Relaxed surfaces of Cu26Na3 (P4/mmm)

Miller indices refer to the conventional cell with roughly a = 3.5 Å, c = 32.5 Å. A slab's termination, or an adsorbate's site, needn't be the most stable one. Unless it was free, the lattice is the bulk crystal's, which may come from another functional.

A (001) slab (26 Cu and 3 Na atoms), relaxed in r2SCAN with the first 22 atoms held:
29
Lattice="3.5531 0 0 0 3.5531 0 0 0 44.2395" pbc="T T F"
Cu 1.777 0 12.838
Cu 0 1.777 12.838
Cu 0 0 14.613
Cu 1.777 1.777 14.612
Cu 1.777 0 16.417
Cu 0 1.777 16.417
Cu 0 0 18.223
Cu 1.777 1.777 18.221
Cu 1.777 0 20.024
Cu 0 1.777 20.024
Cu 0 0 21.828
Cu 1.777 1.777 21.827
Cu 1.777 0 23.629
Cu 0 1.777 23.629
Cu 0 0 25.431
Cu 1.777 1.777 25.432
Cu 1.777 0 27.235
Cu 0 1.777 27.235
Cu 0 0 29.036
Cu 1.777 1.777 29.038
Cu 1.777 0 30.842
Cu 0 1.777 30.842
Na 1.777 1.777 7.54
Na 0 0 10.43
Cu 0 0 32.648
Cu 1.777 1.777 32.649
Cu 1.777 0 34.428
Cu 0 1.777 34.428
Na 0 0 36.777

A (101) slab (78 Cu and 9 Na atoms), relaxed in r2SCAN with the first 36 atoms held:
87
Lattice="3.5531 0 0 0 32.633 0 0 0 26.2622" pbc="T T F"
Cu 0 3.003 11.006
Cu 1.777 4.796 11.202
Cu 1.777 21.132 11.204
Cu 0 6.589 11.398
Cu 0 22.896 11.397
Cu 1.777 8.383 11.595
Cu 1.777 24.69 11.594
Cu 0 10.147 11.788
Cu 0 26.484 11.79
Cu 1.777 28.275 11.987
Cu 0 30.068 12.183
Na 1.777 15.543 12.379
Cu 1.777 31.859 12.379
Cu 0 1.017 12.575
Cu 1.777 2.81 12.772
Cu 0 4.601 12.968
Cu 0 20.938 12.97
Cu 1.777 6.396 13.164
Cu 1.777 22.702 13.163
Cu 0 8.189 13.361
Cu 0 24.497 13.36
Cu 1.777 9.954 13.554
Cu 1.777 26.29 13.556
Na 0 12.348 13.816
Cu 0 28.082 13.753
Cu 1.777 29.874 13.949
Cu 0 31.666 14.145
Cu 1.777 0.824 14.341
Cu 0 2.617 14.538
Na 0 18.351 14.474
Cu 1.777 4.409 14.734
Cu 1.777 20.745 14.736
Cu 0 6.202 14.93
Cu 0 22.51 14.929
Cu 1.777 7.997 15.127
Cu 1.777 24.303 15.126
Na 0 19.319 7.333
Cu 1.777 21.626 7.821
Cu 0 23.337 7.911
Cu 1.777 25.107 8.089
Cu 0 26.887 8.279
Cu 1.777 28.675 8.477
Cu 0 30.458 8.673
Na 1.777 16.026 8.824
Cu 1.777 32.249 8.872
Cu 0 1.409 9.073
Cu 1.777 3.195 9.279
Cu 0 4.984 9.476
Cu 0 21.35 9.459
Cu 1.777 6.766 9.671
Cu 1.777 23.147 9.658
Cu 0 24.916 9.819
Cu 0 8.538 9.856
Cu 1.777 26.697 10.011
Cu 1.777 10.244 10.118
Na 0 12.642 10.135
Cu 0 28.481 10.202
Cu 1.777 30.268 10.398
Cu 0 32.056 10.596
Cu 1.777 1.213 10.794
Na 0 18.737 10.895
Cu 0 9.758 15.315
Cu 0 26.1 15.333
Cu 1.777 27.892 15.538
Cu 0 29.678 15.734
Na 1.777 15.1 15.926
Cu 1.777 31.467 15.93
Cu 0 0.623 16.125
Cu 1.777 2.406 16.321
Cu 0 20.668 16.424
Cu 0 4.191 16.512
Cu 1.777 5.966 16.697
Cu 1.777 22.371 16.667
Cu 0 7.746 16.872
Cu 0 24.128 16.858
Cu 1.777 9.535 17.07
Cu 1.777 25.909 17.056
Cu 0 27.699 17.259
Na 0 11.903 17.407
Cu 1.777 29.488 17.46
Cu 0 31.277 17.656
Cu 1.777 0.431 17.853
Cu 0 2.214 18.049
Cu 1.777 3.997 18.243
Cu 0 5.773 18.434
Cu 1.777 7.525 18.607
Cu 0 9.224 18.731

A (111) slab (130 Cu and 15 Na atoms), relaxed in r2SCAN:
145
Lattice="5.0248 0 0 2.5124 32.5361 0 0 0 27.0663" pbc="T T F"
Na 5.024 11.727 7.333
Cu 2.513 1.885 7.482
Cu 5.025 1.883 7.482
Cu 3.764 21.932 7.692
Cu 6.286 21.932 7.692
Cu 2.513 5.441 7.821
Cu 5.025 5.448 7.824
Cu 3.769 25.469 7.902
Cu 6.282 25.469 7.902
Cu 2.513 9.011 8.191
Cu 5.025 8.957 8.217
Cu 3.769 29.022 8.198
Cu 6.281 29.022 8.198
Na 2.513 16.098 8.408
Cu 3.769 32.524 8.445
Cu 6.281 32.524 8.445
Na 5.025 19.375 8.451
Cu 1.256 3.555 8.775
Cu 3.77 3.555 8.775
Cu 2.513 23.6 8.911
Cu 5.025 23.596 8.906
Cu 1.263 7.083 9.155
Cu 3.762 7.083 9.155
Cu 2.513 27.148 9.181
Cu 5.025 27.147 9.181
Cu 2.513 30.679 9.507
Cu 5.025 30.678 9.507
Cu 1.253 10.535 9.633
Cu 3.773 10.535 9.633
Cu 2.513 1.643 9.911
Cu 5.025 1.642 9.911
Cu 3.77 21.678 10.069
Cu 6.28 21.678 10.069
Cu 2.513 5.168 10.279
Cu 5.025 5.172 10.279
Cu 3.769 25.254 10.352
Cu 6.281 25.254 10.352
Cu 2.513 8.677 10.679
Cu 5.025 8.675 10.693
Na 2.512 12.922 10.69
Cu 3.769 28.789 10.662
Cu 6.281 28.789 10.662
Na 5.025 16.015 10.957
Cu 3.769 32.284 10.988
Cu 6.281 32.284 10.988
Na 2.513 19.107 11.075
Cu 1.256 3.274 11.337
Cu 3.769 3.274 11.337
Cu 2.512 23.34 11.429
Cu 5.025 23.344 11.427
Cu 1.258 6.794 11.72
Cu 3.768 6.794 11.72
Cu 2.512 26.911 11.746
Cu 5.025 26.912 11.747
Cu 1.263 10.365 12.084
Cu 3.763 10.365 12.084
Cu 2.512 30.423 12.087
Cu 5.025 30.423 12.087
Cu 2.513 1.385 12.432
Cu 5.025 1.385 12.432
Cu 3.77 21.428 12.511
Cu 6.279 21.428 12.511
Cu 2.513 4.899 12.797
Cu 5.025 4.9 12.797
Cu 3.769 25.011 12.846
Cu 6.281 25.011 12.846
Cu 2.513 8.468 13.161
Cu 5.025 8.472 13.162
Cu 3.769 28.549 13.193
Cu 6.281 28.549 13.193
Na 5.025 12.686 13.403
Na 2.512 15.783 13.533
Cu 3.769 32.051 13.533
Cu 6.281 32.051 13.533
Na 5.025 18.88 13.663
Cu 1.256 3.017 13.873
Cu 3.769 3.017 13.873
Cu 2.512 23.098 13.906
Cu 5.025 23.094 13.905
Cu 1.256 6.555 14.22
Cu 3.769 6.555 14.22
Cu 2.512 26.667 14.269
Cu 5.025 26.666 14.269
Cu 1.255 10.138 14.555
Cu 3.771 10.138 14.555
Cu 2.512 30.181 14.635
Cu 5.025 30.182 14.635
Cu 2.512 1.143 14.979
Cu 5.025 1.143 14.98
Cu 3.762 21.201 14.982
Cu 6.287 21.201 14.982
Cu 2.512 4.655 15.32
Cu 5.025 4.654 15.319
Cu 3.767 24.772 15.346
Cu 6.282 24.772 15.346
Cu 2.512 8.226 15.638
Cu 5.025 8.222 15.639
Cu 3.769 28.292 15.729
Cu 6.28 28.292 15.729
Na 2.512 12.459 15.992
Na 5.025 15.551 16.11
Cu 3.768 31.818 16.078
Cu 6.281 31.818 16.078
Cu 1.256 2.777 16.405
Cu 3.768 2.777 16.405
Na 2.512 18.644 16.377
Cu 2.512 22.889 16.387
Cu 5.024 22.891 16.373
Cu 1.256 6.312 16.714
Cu 3.769 6.312 16.714
Cu 2.512 26.398 16.787
Cu 5.024 26.394 16.788
Cu 1.255 9.889 16.997
Cu 3.77 9.888 16.997
Cu 2.512 29.924 17.155
Cu 5.025 29.924 17.156
Cu 3.772 21.031 17.434
Cu 6.277 21.031 17.433
Cu 2.512 0.887 17.56
Cu 5.025 0.888 17.56
Cu 2.512 4.418 17.885
Cu 5.025 4.419 17.885
Cu 3.761 24.483 17.912
Cu 6.287 24.483 17.912
Cu 2.512 7.966 18.156
Cu 5.025 7.97 18.161
Cu 3.769 28.011 18.292
Cu 6.28 28.011 18.292
Na 5.025 12.192 18.615
Cu 3.768 31.578 18.621
Cu 6.281 31.578 18.621
Na 2.512 15.468 18.658
Cu 5.024 22.609 18.849
Cu 1.256 2.544 18.868
Cu 3.768 2.544 18.868
Cu 2.512 22.555 18.875
Cu 1.256 6.097 19.165
Cu 3.768 6.097 19.165
Cu 2.512 26.125 19.246
Cu 5.024 26.118 19.243
Cu 1.261 9.634 19.375
Cu 3.764 9.634 19.375
Cu 2.512 29.682 19.584
Cu 5.025 29.683 19.584
Na 5.026 19.839 19.733

A (102) slab (78 Cu and 9 Na atoms), relaxed in r2SCAN with the first 46 atoms held:
87
Lattice="3.5531 0 0 0 33.2082 0 0 0 28.6309" pbc="T T F"
Cu 1.777 5.524 11.778
Cu 0 22.12 11.776
Na 1.777 14.703 11.97
Cu 0 31.307 11.97
Cu 0 7.287 12.164
Cu 1.777 23.882 12.162
Cu 1.777 33.068 12.356
Cu 1.777 9.021 12.544
Cu 0 25.646 12.548
Cu 0 1.621 12.742
Cu 1.777 27.406 12.934
Cu 1.777 3.382 13.127
Na 0 11.374 13.059
Cu 0 20.006 13.132
Cu 0 29.167 13.32
Cu 0 5.144 13.513
Cu 1.777 21.739 13.511
Cu 1.777 30.927 13.705
Cu 1.777 6.908 13.9
Cu 0 23.502 13.898
Cu 0 32.687 14.091
Cu 0 8.641 14.279
Cu 1.777 25.264 14.284
Na 0 17.273 14.352
Cu 1.777 1.241 14.477
Cu 0 27.025 14.669
Cu 0 3.001 14.863
Cu 1.777 19.625 14.867
Cu 1.777 28.787 15.055
Cu 1.777 4.764 15.249
Cu 0 21.359 15.247
Na 1.777 13.943 15.441
Cu 0 30.547 15.441
Cu 0 6.527 15.635
Cu 1.777 23.122 15.633
Cu 1.777 32.308 15.827
Cu 1.777 8.261 16.015
Cu 0 24.885 16.019
Cu 0 0.861 16.212
Cu 1.777 26.645 16.405
Na 0 10.613 16.53
Cu 1.777 2.622 16.598
Cu 0 19.245 16.602
Cu 0 28.407 16.791
Cu 0 4.384 16.984
Cu 1.777 20.978 16.982
Na 0 19.305 7.1
Cu 1.777 21.268 8.091
Cu 0 22.941 8.358
Cu 1.777 24.674 8.723
Cu 0 26.422 9.099
Cu 1.777 28.179 9.488
Cu 0 20.782 9.68
Cu 0 29.932 9.876
Cu 1.777 22.56 10.083
Cu 1.777 31.688 10.273
Cu 0 24.301 10.423
Cu 0 0.235 10.661
Na 0 18.06 10.817
Cu 1.777 26.047 10.802
Cu 1.777 1.992 11.049
Cu 0 27.799 11.181
Cu 0 3.759 11.432
Cu 1.777 20.391 11.405
Cu 1.777 29.553 11.569
Cu 1.777 30.16 17.191
Cu 0 22.746 17.329
Cu 1.777 6.12 17.361
Cu 0 31.917 17.579
Cu 0 7.863 17.742
Cu 1.777 24.51 17.713
Cu 1.777 0.46 17.964
Cu 0 26.273 18.099
Cu 0 2.212 18.343
Cu 1.777 28.025 18.49
Cu 1.777 3.951 18.719
Na 1.777 12.99 18.893
Cu 0 29.781 18.883
Cu 0 5.7 19.079
Cu 1.777 31.538 19.275
Cu 1.777 7.455 19.458
Cu 0 0.083 19.661
Cu 1.777 1.831 20.048
Na 0 9.77 20.062
Cu 0 3.575 20.426
Cu 1.777 5.298 20.783
Cu 0 6.973 21.082

A (100) slab (78 Cu and 9 Na atoms), relaxed in r2SCAN with the first 29 atoms held:
87
Lattice="3.5531 0 0 0 32.439 0 0 0 23.7028" pbc="T T F"
Cu 1.777 0 10.963
Cu 0 1.802 10.963
Cu 1.777 3.605 10.963
Cu 0 5.407 10.963
Cu 1.777 7.212 10.963
Cu 0 9.016 10.963
Cu 1.777 10.792 10.963
Na 0 13.2 10.963
Na 0 19.239 10.963
Cu 1.777 21.647 10.963
Cu 0 23.423 10.963
Cu 1.777 25.227 10.963
Cu 0 27.032 10.963
Cu 1.777 28.834 10.963
Cu 0 30.637 10.963
Cu 0 0 12.74
Cu 1.777 1.802 12.74
Cu 0 3.605 12.74
Cu 1.777 5.408 12.74
Cu 0 7.212 12.74
Cu 1.777 9.017 12.74
Cu 0 10.792 12.74
Na 1.777 16.219 12.74
Cu 0 21.647 12.74
Cu 1.777 23.422 12.74
Cu 0 25.227 12.74
Cu 1.777 27.031 12.74
Cu 0 28.834 12.74
Cu 1.777 30.637 12.74
Na 0 13.032 7.31
Na 0 19.407 7.31
Cu 1.777 0 7.432
Cu 0 1.799 7.431
Cu 1.777 3.592 7.432
Cu 0 5.393 7.43
Cu 1.777 7.184 7.435
Cu 1.777 25.255 7.435
Cu 0 27.046 7.43
Cu 1.777 28.847 7.432
Cu 0 30.64 7.431
Cu 0 8.966 7.452
Cu 0 23.473 7.452
Cu 1.777 10.68 7.551
Cu 1.777 21.759 7.551
Na 1.777 16.219 9.049
Cu 0 0 9.169
Cu 1.777 1.799 9.168
Cu 0 3.598 9.167
Cu 1.777 5.391 9.171
Cu 0 7.184 9.174
Cu 1.777 8.96 9.207
Cu 0 10.774 9.208
Cu 0 21.665 9.208
Cu 1.777 23.479 9.207
Cu 0 25.255 9.174
Cu 1.777 27.048 9.171
Cu 0 28.841 9.167
Cu 1.777 30.64 9.168
Cu 1.777 0 14.535
Cu 0 1.798 14.535
Cu 1.777 3.591 14.536
Cu 0 5.386 14.53
Cu 1.777 7.17 14.522
Cu 0 8.961 14.503
Cu 1.777 10.756 14.507
Cu 1.777 21.683 14.507
Cu 0 23.478 14.503
Cu 1.777 25.269 14.522
Cu 0 27.053 14.53
Cu 1.777 28.848 14.536
Cu 0 30.641 14.535
Na 0 13.169 14.617
Na 0 19.27 14.617
Cu 0 10.63 16.195
Na 1.777 16.219 16.223
Cu 0 21.809 16.195
Cu 0 0 16.273
Cu 1.777 1.795 16.275
Cu 0 3.589 16.274
Cu 1.777 5.381 16.274
Cu 0 7.167 16.269
Cu 1.777 8.927 16.252
Cu 1.777 23.512 16.252
Cu 0 25.272 16.269
Cu 1.777 27.058 16.274
Cu 0 28.85 16.274
Cu 1.777 30.644 16.275

A (114) slab (130 Cu and 15 Na atoms), relaxed in r2SCAN with the first 49 atoms held:
145
Lattice="5.0248 0 0 0 33.96 0 0 0 26.5539" pbc="T T F"
Cu 0 7.87 11.278
Cu 2.512 7.869 11.278
Cu 1.256 21.05 11.416
Cu 3.769 21.05 11.416
Cu 0 0.234 11.543
Cu 2.512 0.235 11.543
Cu 0 26.564 11.809
Cu 2.512 26.565 11.81
Cu 1.256 5.774 11.944
Cu 3.769 5.774 11.944
Na 0 18.377 11.903
Cu 1.256 32.101 12.21
Cu 3.769 32.101 12.21
Na 2.512 11.865 12.516
Cu 1.256 24.469 12.475
Cu 3.769 24.469 12.475
Cu 0 3.678 12.61
Cu 2.512 3.679 12.61
Cu 0 30.008 12.876
Cu 2.512 30.008 12.876
Cu 1.256 9.193 13.003
Cu 3.769 9.193 13.003
Cu 0 22.373 13.141
Cu 2.512 22.373 13.141
Cu 1.256 1.585 13.277
Cu 3.769 1.585 13.277
Na 0 14.75 13.41
Cu 1.256 27.914 13.543
Cu 3.769 27.914 13.543
Cu 0 7.126 13.678
Cu 2.512 7.127 13.678
Cu 1.256 20.306 13.816
Cu 3.769 20.306 13.816
Cu 0 33.451 13.943
Cu 2.512 33.451 13.943
Cu 0 25.821 14.21
Cu 2.512 25.82 14.209
Cu 1.256 5.03 14.344
Cu 3.769 5.03 14.344
Na 2.512 17.634 14.303
Cu 1.256 31.358 14.61
Cu 3.769 31.358 14.61
Na 0 11.122 14.916
Cu 1.256 23.725 14.875
Cu 3.769 23.725 14.875
Cu 0 2.935 15.01
Cu 2.512 2.934 15.01
Cu 0 29.265 15.276
Cu 2.512 29.264 15.276
Na 2.512 13.064 7.369
Cu 1.256 33.563 7.516
Cu 3.769 33.563 7.516
Cu 1.257 25.963 7.775
Cu 3.768 25.963 7.775
Cu 0 5.145 7.913
Cu 2.512 5.145 7.913
Cu 0 31.504 8.099
Cu 2.512 31.504 8.099
Cu 0 23.912 8.349
Cu 2.512 23.908 8.347
Cu 1.258 10.61 8.379
Cu 3.767 10.61 8.379
Na 0 16.119 8.421
Cu 1.256 3.083 8.464
Cu 3.768 3.083 8.464
Cu 1.256 29.436 8.723
Cu 3.769 29.436 8.723
Cu 0 8.579 8.898
Cu 2.512 8.579 8.898
Cu 0 1.028 9.091
Cu 2.512 1.028 9.091
Cu 1.252 21.905 9.087
Cu 3.773 21.905 9.087
Na 2.512 19.225 9.307
Cu 0 27.379 9.354
Cu 2.512 27.379 9.355
Cu 1.256 6.534 9.514
Cu 3.769 6.534 9.514
Cu 1.256 32.864 9.834
Cu 3.769 32.864 9.834
Na 0 12.657 10.07
Cu 1.257 25.257 10.096
Cu 3.768 25.257 10.096
Cu 0 4.416 10.229
Cu 2.512 4.416 10.23
Cu 0 30.747 10.476
Cu 2.512 30.747 10.476
Cu 1.252 9.924 10.669
Cu 3.773 9.924 10.669
Cu 0 23.157 10.771
Cu 2.512 23.154 10.768
Cu 1.256 2.317 10.873
Cu 3.769 2.317 10.873
Na 2.512 15.507 10.899
Cu 1.256 28.651 11.139
Cu 3.769 28.651 11.139
Cu 1.258 8.458 15.394
Cu 3.766 8.458 15.394
Cu 0 21.673 15.538
Cu 2.512 21.668 15.538
Cu 1.256 0.844 15.681
Cu 3.769 0.844 15.681
Na 2.512 13.999 15.915
Cu 1.256 27.18 15.94
Cu 3.769 27.18 15.94
Cu 0 6.351 16.045
Cu 2.512 6.353 16.048
Cu 1.252 19.603 16.146
Cu 3.773 19.603 16.146
Cu 0 32.692 16.325
Cu 2.512 32.692 16.326
Cu 0 25.079 16.584
Cu 2.512 25.079 16.583
Cu 1.257 4.251 16.722
Cu 3.768 4.251 16.722
Na 0 16.864 16.737
Cu 1.256 30.555 17.053
Cu 3.769 30.555 17.053
Cu 1.256 22.978 17.321
Cu 3.768 22.978 17.321
Cu 0 2.13 17.46
Cu 2.512 2.131 17.459
Na 2.512 10.287 17.5
Cu 1.252 7.606 17.726
Cu 3.773 7.606 17.726
Cu 0 28.5 17.691
Cu 2.512 28.5 17.691
Cu 0 20.929 17.917
Cu 2.512 20.93 17.918
Cu 1.256 0.073 18.085
Cu 3.768 0.073 18.085
Cu 1.257 26.437 18.323
Cu 3.768 26.437 18.323
Na 0 13.403 18.389
Cu 1.258 18.9 18.433
Cu 3.767 18.9 18.433
Cu 0 5.602 18.468
Cu 2.512 5.607 18.47
Cu 0 31.968 18.637
Cu 2.512 31.968 18.638
Cu 0 24.385 18.909
Cu 2.512 24.385 18.909
Cu 1.257 3.55 19.04
Cu 3.768 3.55 19.04
Na 2.512 16.444 19.435

A (114) slab (130 Cu and 15 Na atoms), relaxed in r2SCAN with the first 52 atoms held:
145
Lattice="5.0248 0 0 0 33.96 0 0 0 26.7787" pbc="T T F"
Na 0 14.75 11.275
Cu 1.256 27.914 11.409
Cu 3.769 27.914 11.409
Cu 0 7.126 11.544
Cu 2.512 7.127 11.544
Cu 1.256 20.306 11.682
Cu 3.769 20.306 11.682
Cu 0 33.451 11.809
Cu 2.512 33.451 11.809
Cu 0 25.821 12.075
Cu 2.512 25.82 12.075
Cu 1.256 5.03 12.21
Cu 3.769 5.03 12.21
Na 2.512 17.634 12.169
Cu 1.256 31.358 12.475
Cu 3.769 31.358 12.475
Cu 1.256 23.725 12.741
Cu 3.769 23.725 12.741
Na 0 11.122 12.782
Cu 0 2.935 12.876
Cu 2.512 2.934 12.876
Cu 0 29.265 13.142
Cu 2.512 29.264 13.142
Cu 1.256 8.449 13.269
Cu 3.769 8.449 13.269
Cu 0 21.629 13.407
Cu 2.512 21.63 13.407
Cu 1.256 0.841 13.542
Cu 3.769 0.841 13.542
Na 2.512 14.006 13.675
Cu 1.256 27.171 13.808
Cu 3.769 27.171 13.808
Cu 0 6.383 13.944
Cu 2.512 6.382 13.944
Cu 1.256 19.563 14.082
Cu 3.769 19.563 14.082
Cu 0 32.707 14.209
Cu 2.512 32.708 14.209
Cu 0 25.077 14.475
Cu 2.512 25.078 14.475
Cu 1.256 4.287 14.61
Cu 3.769 4.287 14.61
Na 0 16.89 14.569
Cu 1.256 30.614 14.875
Cu 3.769 30.614 14.875
Cu 1.256 22.982 15.141
Cu 3.769 22.982 15.141
Na 2.512 10.378 15.182
Cu 0 2.191 15.275
Cu 2.512 2.192 15.276
Cu 0 28.521 15.542
Cu 2.512 28.521 15.542
Cu 1.256 6.441 7.527
Cu 3.769 6.441 7.527
Na 0 12.368 7.675
Cu 1.256 32.819 7.78
Cu 3.769 32.819 7.78
Cu 1.256 25.223 8.044
Cu 3.769 25.223 8.044
Cu 0 4.389 8.099
Cu 2.512 4.389 8.099
Cu 0 30.76 8.362
Cu 2.512 30.76 8.363
Cu 1.255 9.895 8.626
Cu 3.77 9.895 8.626
Cu 0 23.165 8.611
Cu 2.512 23.17 8.613
Cu 1.256 2.333 8.724
Cu 3.769 2.333 8.724
Na 2.512 15.388 8.788
Cu 1.256 28.693 8.99
Cu 3.769 28.693 8.99
Cu 0 7.861 9.119
Cu 2.512 7.861 9.12
Cu 0 0.28 9.356
Cu 2.512 0.28 9.356
Cu 1.261 21.162 9.353
Cu 3.764 21.162 9.353
Na 0 18.479 9.581
Cu 0 26.638 9.625
Cu 2.512 26.638 9.624
Cu 1.256 5.757 9.843
Cu 3.769 5.757 9.843
Cu 1.256 32.12 10.099
Cu 3.769 32.12 10.099
Na 2.512 11.908 10.347
Cu 1.256 24.513 10.361
Cu 3.769 24.513 10.361
Cu 0 3.653 10.479
Cu 2.512 3.652 10.479
Cu 0 30.005 10.741
Cu 2.512 30.005 10.741
Cu 1.26 9.167 10.918
Cu 3.765 9.167 10.918
Cu 0 22.41 11.034
Cu 2.512 22.413 11.036
Cu 1.256 1.568 11.139
Cu 3.769 1.568 11.139
Cu 1.254 7.712 15.658
Cu 3.771 7.712 15.658
Cu 0 20.924 15.804
Cu 2.512 20.929 15.803
Cu 1.256 0.1 15.945
Cu 3.769 0.1 15.945
Na 0 13.261 16.166
Cu 1.256 26.435 16.205
Cu 3.769 26.435 16.205
Cu 0 5.591 16.302
Cu 2.512 5.588 16.3
Cu 1.26 18.859 16.411
Cu 3.765 18.859 16.411
Cu 0 31.942 16.585
Cu 2.512 31.942 16.584
Cu 0 24.333 16.849
Cu 2.512 24.333 16.85
Na 2.512 16.121 16.994
Cu 1.256 3.461 17.052
Cu 3.769 3.461 17.052
Cu 1.256 29.81 17.323
Cu 3.769 29.81 17.323
Cu 1.256 22.23 17.587
Cu 3.769 22.23 17.587
Cu 0 1.412 17.699
Cu 2.512 1.412 17.699
Na 0 9.549 17.759
Cu 1.261 6.873 17.979
Cu 3.764 6.873 17.979
Cu 0 27.752 17.954
Cu 2.512 27.752 17.954
Cu 0 20.183 18.184
Cu 2.512 20.183 18.183
Cu 1.256 33.301 18.322
Cu 3.769 33.301 18.322
Cu 0 4.859 18.641
Cu 2.512 4.852 18.642
Na 2.512 12.663 18.639
Cu 1.256 25.69 18.59
Cu 3.769 25.69 18.59
Cu 1.254 18.151 18.696
Cu 3.77 18.151 18.696
Cu 0 31.24 18.899
Cu 2.512 31.24 18.898
Cu 0 23.638 19.175
Cu 2.512 23.637 19.175
Na 0 15.694 19.69

A (113) slab (130 Cu and 15 Na atoms), relaxed in r2SCAN:
145
Lattice="5.0248 0 0 2.5124 33.3031 0 0 0 26.2434" pbc="T T F"
Na 2.512 11.976 7.368
Cu 2.512 23.035 7.415
Cu 5.025 23.042 7.413
Cu 3.769 28.495 7.445
Cu 6.281 28.495 7.445
Cu 2.512 0.669 7.495
Cu 5.025 0.669 7.495
Cu 1.256 6.168 7.638
Cu 3.768 6.168 7.638
Na 5.025 15.104 8.041
Cu 2.512 26.479 8.136
Cu 5.025 26.479 8.136
Cu 3.773 21.068 8.198
Cu 6.277 21.068 8.198
Cu 3.769 31.954 8.174
Cu 6.281 31.954 8.174
Cu 2.512 4.143 8.276
Cu 5.025 4.143 8.276
Na 2.512 18.399 8.543
Cu 1.259 9.619 8.574
Cu 3.766 9.619 8.574
Cu 3.768 24.504 8.931
Cu 6.281 24.504 8.931
Cu 1.256 2.14 9.013
Cu 3.769 2.14 9.013
Cu 2.512 29.969 8.954
Cu 5.025 29.969 8.954
Cu 2.512 7.627 9.187
Cu 5.025 7.627 9.188
Cu 2.512 22.446 9.805
Cu 5.025 22.448 9.807
Cu 3.769 27.915 9.814
Cu 6.281 27.915 9.814
Cu 2.512 0.076 9.859
Cu 5.025 0.077 9.859
Cu 1.256 5.562 9.985
Cu 3.768 5.562 9.985
Na 5.025 11.742 10.114
Na 2.512 14.672 10.545
Cu 3.766 20.362 10.551
Cu 6.283 20.362 10.551
Cu 2.512 25.888 10.616
Cu 5.025 25.888 10.616
Cu 3.769 31.344 10.647
Cu 6.281 31.344 10.647
Cu 2.512 3.509 10.721
Cu 5.025 3.508 10.721
Cu 1.251 9.011 10.914
Cu 3.774 9.011 10.914
Na 5.025 17.693 11.108
Cu 3.768 23.867 11.424
Cu 6.281 23.867 11.424
Cu 1.256 1.486 11.505
Cu 3.769 1.486 11.505
Cu 2.512 29.33 11.458
Cu 5.025 29.33 11.458
Cu 2.512 6.995 11.642
Cu 5.025 6.989 11.643
Cu 2.512 21.8 12.195
Cu 5.025 21.796 12.193
Cu 3.769 27.311 12.274
Cu 6.281 27.311 12.274
Cu 2.512 32.76 12.311
Cu 5.025 32.76 12.311
Cu 1.257 4.937 12.395
Cu 3.768 4.937 12.395
Na 2.512 11.105 12.64
Cu 3.768 19.752 12.946
Cu 6.282 19.752 12.946
Na 5.025 14.093 13.122
Cu 2.512 25.289 13.075
Cu 5.025 25.289 13.075
Cu 3.769 30.744 13.122
Cu 6.281 30.744 13.122
Cu 2.512 2.896 13.168
Cu 5.025 2.897 13.169
Cu 1.257 8.434 13.297
Cu 3.768 8.434 13.297
Na 2.512 17.081 13.603
Cu 3.768 23.248 13.848
Cu 6.281 23.248 13.848
Cu 2.512 28.729 13.932
Cu 5.025 28.729 13.933
Cu 1.256 0.874 13.97
Cu 3.769 0.874 13.97
Cu 2.512 6.386 14.049
Cu 5.025 6.389 14.05
Cu 2.512 21.191 14.602
Cu 5.025 21.196 14.6
Cu 3.769 26.7 14.738
Cu 6.281 26.7 14.738
Cu 1.256 4.319 14.819
Cu 3.768 4.319 14.819
Cu 2.512 32.158 14.785
Cu 5.025 32.158 14.785
Na 5.025 10.492 15.135
Cu 3.774 19.175 15.33
Cu 6.276 19.175 15.33
Cu 2.512 24.677 15.522
Cu 5.025 24.677 15.522
Cu 2.512 2.297 15.627
Cu 5.025 2.298 15.628
Cu 3.769 30.144 15.596
Cu 6.281 30.144 15.596
Cu 1.258 7.823 15.692
Cu 3.766 7.823 15.692
Na 2.512 13.513 15.698
Na 5.025 16.444 16.13
Cu 3.768 22.624 16.258
Cu 6.281 22.624 16.258
Cu 1.256 0.27 16.429
Cu 3.769 0.27 16.429
Cu 2.512 5.74 16.438
Cu 5.025 5.737 16.436
Cu 2.512 28.11 16.384
Cu 5.025 28.109 16.384
Cu 2.512 20.559 17.056
Cu 5.025 20.559 17.055
Cu 3.769 26.045 17.23
Cu 6.281 26.045 17.23
Cu 1.257 3.682 17.312
Cu 3.768 3.682 17.312
Cu 2.512 31.519 17.289
Cu 5.025 31.519 17.289
Na 2.512 9.787 17.7
Cu 3.766 18.567 17.669
Cu 6.284 18.567 17.669
Cu 1.252 7.117 18.045
Cu 3.773 7.117 18.045
Cu 2.512 24.043 17.967
Cu 5.025 24.042 17.967
Cu 2.512 1.706 18.107
Cu 5.025 1.707 18.107
Cu 3.769 29.535 18.069
Cu 6.281 29.535 18.069
Na 5.025 13.081 18.202
Cu 3.768 22.017 18.605
Cu 6.281 22.017 18.605
Cu 2.512 27.517 18.748
Cu 5.025 27.517 18.748
Cu 5.025 5.144 18.83
Cu 2.512 5.151 18.829
Cu 3.769 32.994 18.798
Cu 6.281 32.994 18.798
Na 2.512 16.21 18.875
